Relaxed structures from a DFT study of the reaction O-H* + Ta(NMe2)5 → O-Ta(NMe2)4* + HNMe2 (first ligand exchange) on amorphous Ta2O5 with 4.7 OH per nm²

They can include metastable forms and reference structures, such as a clean host or a free molecule. Learned potentials proposed many of the starting structures, and made any amorphous part.

A slab (C8H35N4O66Ta25), relaxed in r2SCAN+rVV10 with the first 49 atoms held:
138
Lattice="11.1278 0 0 -0.443 11.4116 0 0 0 32.5" pbc="T T F"
H 3.724 9.519 6
H 2.882 7.387 6.176
O 2.842 9.295 6.318
O 2.924 6.495 6.567
H 0.595 9.244 6.573
H 1.854 0.684 7.546
O 0.745 9.534 7.479
H 6.773 5.905 7.679
O 9.882 7.999 7.74
O 7.698 6.181 7.752
O 4.599 10.291 7.785
O 2.536 0.328 8.125
O 4.84 5.154 8.054
Ta 2.679 9.712 8.248
Ta 3.183 6.081 8.387
O 7.596 0.341 8.471
O 9.711 10.951 8.577
H 5.228 4.593 8.747
O 1.61 5.16 8.701
O 10.525 2.332 8.774
O 10.202 5.142 8.752
Ta 9.133 6.652 8.841
O 3.209 7.957 8.753
Ta 5.841 0.005 9.033
O 1.934 2.64 8.963
Ta 10.502 9.309 9.037
O 4.866 1.625 9.154
Ta 9.224 1.087 9.33
Ta 0.371 3.85 9.551
O 7.918 2.576 9.663
O 1.227 9.525 9.707
Ta 3.028 1.444 9.814
O 8.508 8.423 9.819
O 3.427 10.754 9.916
O -0.254 7.551 10.129
O 3.652 5.793 10.381
O 8.093 5.995 10.474
O 5.946 4.169 10.618
O 5.814 10.594 10.649
Ta 7.89 4.029 10.814
O 9.86 3.814 10.904
O 9.649 0.663 11.041
O 5.704 8.032 10.97
O 10.435 9.963 11.014
O 1.763 1.004 11.234
O 3.557 2.826 11.165
O 1.224 3.877 11.188
Ta 7.494 7.897 11.373
O 2.809 8.551 11.393
Ta 4.328 4.609 11.546
Ta 0.814 8.425 11.546
Ta 4.376 9.515 11.612
Ta -0.214 11.402 12.218
O 1.244 6.759 12.41
O 7.709 9.374 12.499
O 3.742 11.204 12.508
O -0.048 2.025 12.556
O 8.007 3.515 12.586
Ta 1.95 2.713 12.718
O 10.241 8.104 12.727
O 1.008 9.995 12.713
O 9.983 5.435 12.947
O 5.37 5.524 12.873
Ta 10.051 3.595 12.969
O 2.931 4.588 12.957
O 7.72 6.797 12.976
O 4.808 9.028 13.357
O 3.553 2.261 13.688
O 9.708 11.079 13.71
O 1.596 0.868 13.776
O 0.797 3.918 13.843
Ta 1.775 5.84 14.02
Ta 3.433 0.344 14.077
Ta 9.675 6.989 14.061
O 6.651 11.253 14.144
Ta 8.219 10.122 14.218
Ta 6.495 5.971 14.297
O 3.059 7.182 14.256
O 9.399 3.206 14.732
O 0.158 6.617 14.922
O 8.673 8.431 14.949
O 2.868 10.053 15.025
O 8.335 5.671 15.137
O 5.687 7.303 15.192
Ta 4.026 8.551 15.17
O 6.261 4.328 15.275
O 4.793 0.764 15.464
Ta 7.987 3.766 15.846
O 2.378 5.267 15.821
Ta 6.537 0.29 15.912
H 9.873 1.062 15.973
O 7.343 2.01 16.104
O 7.968 10.684 16.141
O 5.358 9.745 16.237
H 1.935 4.554 16.289
H 0.421 0.974 16.517
H -0.27 10.137 16.503
H 0.198 8.437 16.606
C 10.523 1.237 16.821
H 3.043 6.858 16.762
O 3.413 7.762 16.799
H 5.964 9.291 16.903
H 10.532 2.316 17.037
H 7.862 7.269 17.109
C -0.091 9.315 17.194
H 6.16 6.955 17.497
O 8.514 4.208 17.605
H 0.764 9.576 17.829
O 6.83 0.123 17.924
H 8.564 5.106 17.949
H 10.148 6.925 17.94
C 7.106 7.346 17.89
N 10.107 0.491 17.991
N 9.85 9.017 18
Ta 8.364 10.333 18.131
N 6.967 8.727 18.331
H 5.684 11.153 18.459
H 7.378 6.694 18.738
C 10.042 7.747 18.666
H 0.917 0.66 18.802
H 4.899 8.547 18.813
C 11 0.857 19.081
H 10.927 1.932 19.305
H 9.219 7.519 19.339
H -0.158 7.766 19.255
C 5.863 8.771 19.29
H 8.139 1.398 19.749
H 5.805 9.742 19.786
H 10.778 0.292 19.983
H 6.007 8.023 20.083
N 8.115 10.777 20.063
C 8.168 0.67 20.558
H 8.477 8.832 20.772
H 7.173 0.634 21.028
C 8.298 9.838 21.149
H 8.872 1.025 21.323
H 7.412 9.803 21.8
H 9.154 10.123 21.779

A slab (C8H35N4O66Ta25), relaxed in r2SCAN+rVV10 with the first 49 atoms held:
138
Lattice="11.1278 0 0 -0.443 11.4116 0 0 0 32.5" pbc="T T F"
H 3.724 9.519 6
H 2.882 7.387 6.176
O 2.842 9.295 6.318
O 2.924 6.495 6.567
H 0.595 9.244 6.573
H 1.854 0.684 7.546
O 0.745 9.534 7.479
H 6.773 5.905 7.679
O 9.882 7.999 7.74
O 7.698 6.181 7.752
O 4.599 10.292 7.785
O 2.536 0.328 8.125
O 4.84 5.154 8.054
Ta 2.679 9.712 8.248
Ta 3.183 6.081 8.387
O 7.596 0.341 8.471
O 9.711 10.951 8.577
H 5.228 4.592 8.747
O 1.61 5.16 8.701
O 10.525 2.332 8.774
O 10.202 5.142 8.752
Ta 9.133 6.652 8.841
O 3.209 7.957 8.753
Ta 5.841 0.005 9.033
O 1.934 2.64 8.963
Ta 10.502 9.309 9.037
O 4.866 1.625 9.154
Ta 9.224 1.087 9.33
Ta 0.372 3.85 9.551
O 7.918 2.576 9.663
O 1.227 9.526 9.707
Ta 3.028 1.444 9.814
O 8.508 8.423 9.819
O 3.427 10.754 9.916
O -0.254 7.551 10.128
O 3.652 5.792 10.381
O 8.093 5.994 10.474
O 5.946 4.169 10.618
O 5.814 10.594 10.649
Ta 7.89 4.029 10.814
O 9.86 3.814 10.904
O 9.649 0.663 11.041
O 5.704 8.032 10.97
O 10.435 9.963 11.014
O 1.763 1.004 11.234
O 3.557 2.826 11.165
O 1.224 3.877 11.188
Ta 7.494 7.897 11.373
O 2.809 8.551 11.393
Ta 0.81 8.435 11.54
Ta 4.332 4.614 11.553
Ta 4.377 9.513 11.611
Ta -0.216 11.41 12.218
O 1.221 6.76 12.39
O 7.706 9.414 12.459
O 3.75 11.2 12.508
O -0.042 2.035 12.551
O 8.011 3.518 12.591
Ta 1.953 2.715 12.711
O 10.206 8.103 12.709
O 0.994 9.992 12.722
O 2.921 4.589 12.946
O 5.376 5.5 12.901
Ta 10.043 3.594 12.979
O 9.983 5.435 12.976
O 7.693 6.83 12.994
O 4.819 9.008 13.345
O 3.557 2.264 13.681
O 9.689 11.118 13.698
O 1.599 0.872 13.78
O 0.803 3.919 13.852
Ta 1.743 5.839 13.992
Ta 3.441 0.349 14.076
Ta 9.653 7.013 14.071
O 3.073 7.152 14.19
Ta 8.189 10.147 14.155
O 6.676 11.268 14.237
Ta 6.476 5.967 14.349
O 9.429 3.159 14.745
O 0.153 6.663 14.913
O 8.665 8.485 14.967
O 2.863 10.045 15.009
O 8.342 5.685 15.117
Ta 3.983 8.523 15.14
O 5.677 7.297 15.271
O 6.261 4.38 15.377
O 4.768 0.767 15.474
O 2.37 5.3 15.798
Ta 8.04 3.783 15.868
Ta 6.492 0.35 16.041
O 7.315 2.026 16.144
H 1.921 4.578 16.243
O 5.363 9.701 16.175
O 7.962 10.726 16.172
H 1.295 2.634 16.303
H 10.285 1.279 16.453
H 6.054 9.102 16.482
H 2.997 6.828 16.701
O 3.324 7.75 16.753
H 8.335 10.25 16.917
C 1.298 2.577 17.402
H 0.673 6.941 17.406
C 10.357 1.362 17.544
O 8.644 4.127 17.539
H 9.305 7.257 17.528
H 1.832 1.656 17.675
H 1.866 3.414 17.817
H 10.879 0.47 17.919
H 9.342 1.367 17.948
N -0.053 2.571 17.922
O 6.38 0.202 17.97
C 0.618 6.543 18.424
H 5.506 10.866 18.389
C 9.363 6.845 18.545
H 1.434 5.832 18.558
N 10.462 5.903 18.661
H 8.409 6.365 18.765
Ta 10.158 3.975 18.962
H 0.774 7.376 19.124
H 7.027 4.264 19.181
H 9.499 7.68 19.246
H 6.792 2.561 19.593
C 7.24 3.506 19.929
H 1.176 1.961 20.012
N 8.674 3.359 20.148
N 0.48 3.914 20.361
H 2.401 3.084 20.646
C 1.342 2.794 20.692
H 6.75 3.798 20.867
H 0.073 5.846 21.092
H 8.425 1.534 21.177
C 8.901 2.515 21.312
C 0.686 4.978 21.332
H 1.74 5.288 21.359
H 9.963 2.359 21.487
H 1.156 2.441 21.717
H 8.465 2.966 22.214
H 0.421 4.64 22.344

A slab (C8H35N4O66Ta25), relaxed in r2SCAN+rVV10 with the first 49 atoms held:
138
Lattice="11.1278 0 0 -0.443 11.4116 0 0 0 32.5" pbc="T T F"
H 3.724 9.519 6
H 2.882 7.387 6.176
O 2.842 9.295 6.318
O 2.924 6.495 6.567
H 0.595 9.244 6.573
H 1.854 0.684 7.546
O 0.745 9.534 7.479
H 6.773 5.905 7.679
O 9.882 7.999 7.74
O 7.698 6.181 7.752
O 4.599 10.291 7.785
O 2.536 0.328 8.125
O 4.84 5.154 8.054
Ta 2.679 9.712 8.248
Ta 3.183 6.081 8.387
O 7.596 0.341 8.471
O 9.711 10.951 8.577
H 5.228 4.593 8.747
O 1.61 5.16 8.701
O 10.525 2.332 8.774
O 10.202 5.142 8.752
Ta 9.133 6.652 8.841
O 3.209 7.957 8.753
Ta 5.841 0.005 9.033
O 1.934 2.64 8.963
Ta 10.502 9.309 9.037
O 4.866 1.625 9.154
Ta 9.224 1.087 9.33
Ta 0.371 3.85 9.551
O 7.918 2.576 9.663
O 1.227 9.525 9.707
Ta 3.028 1.444 9.814
O 8.508 8.423 9.819
O 3.427 10.754 9.916
O -0.254 7.551 10.129
O 3.652 5.793 10.381
O 8.093 5.995 10.474
O 5.946 4.169 10.618
O 5.814 10.594 10.649
Ta 7.89 4.029 10.814
O 9.86 3.814 10.904
O 9.649 0.663 11.041
O 5.704 8.032 10.97
O 10.435 9.963 11.014
O 1.763 1.004 11.234
O 3.557 2.826 11.165
O 1.224 3.877 11.188
Ta 7.494 7.897 11.373
O 2.809 8.551 11.393
Ta 4.328 4.613 11.549
Ta 0.809 8.43 11.543
Ta 4.377 9.511 11.61
Ta -0.211 11.408 12.216
O 1.224 6.757 12.397
O 7.703 9.41 12.467
O 3.759 11.201 12.513
O -0.046 2.035 12.562
O 8.006 3.512 12.592
Ta 1.949 2.718 12.713
O 10.202 8.098 12.711
O 0.992 9.985 12.723
O 2.921 4.596 12.946
O 5.366 5.531 12.876
Ta 10.029 3.587 13
O 9.975 5.429 12.987
O 7.696 6.828 12.989
O 4.814 9.001 13.347
O 3.563 2.276 13.684
O 9.698 11.111 13.694
O 1.615 0.869 13.77
O 0.801 3.92 13.85
Ta 1.739 5.833 14.004
Ta 3.46 0.365 14.079
Ta 9.649 7.011 14.075
O 3.045 7.166 14.227
Ta 8.196 10.152 14.16
O 6.693 11.286 14.246
Ta 6.471 5.968 14.323
O 9.422 3.197 14.778
O 0.149 6.662 14.919
O 8.664 8.486 14.973
O 2.88 10.062 15.022
O 8.32 5.699 15.122
Ta 3.989 8.534 15.145
O 6.249 4.342 15.298
O 5.666 7.281 15.262
O 4.801 0.779 15.471
O 2.379 5.257 15.796
Ta 8.001 3.801 15.886
Ta 6.516 0.354 16.058
O 7.336 2.036 16.21
H 2.027 4.458 16.196
O 5.398 9.697 16.155
O 7.991 10.75 16.176
H 6.085 9.096 16.47
H 3.056 6.844 16.753
O 3.37 7.767 16.786
H 8.377 10.297 16.93
H 0.688 6.724 17.266
H 7.355 6.648 17.414
H 9.939 8.296 17.389
O 8.466 4.284 17.574
H 5.909 5.689 17.781
O 6.37 0.167 17.975
H 10.386 1.717 18.242
C 6.623 6.418 18.19
C 0.505 6.442 18.306
H 0.794 5.397 18.424
H 6.052 7.334 18.4
C 9.806 8.006 18.44
H 5.483 10.83 18.381
H 8.701 2.111 18.612
N 10.225 6.629 18.641
H 8.758 8.132 18.714
C 9.709 2.101 19.02
H 1.146 7.057 18.951
H 10.412 8.685 19.055
Ta 9.119 5.163 19.304
N 7.269 5.947 19.407
H 1.059 3.015 19.515
N 10.12 3.421 19.464
H 9.731 1.385 19.854
C 0.253 3.354 20.18
H 5.509 5.05 20.168
C 6.285 5.772 20.458
H 0.53 4.331 20.58
H 5.775 6.722 20.669
H 0.208 2.646 21.021
H 9.339 7.46 21.153
N 9.28 5.36 21.297
H 6.758 5.419 21.373
H 9.2 3.341 21.852
C 9.272 6.677 21.907
C 9.209 4.33 22.31
H 8.352 6.847 22.486
H 10.119 6.791 22.598
H 8.298 4.431 22.919
H 10.062 4.391 23.001
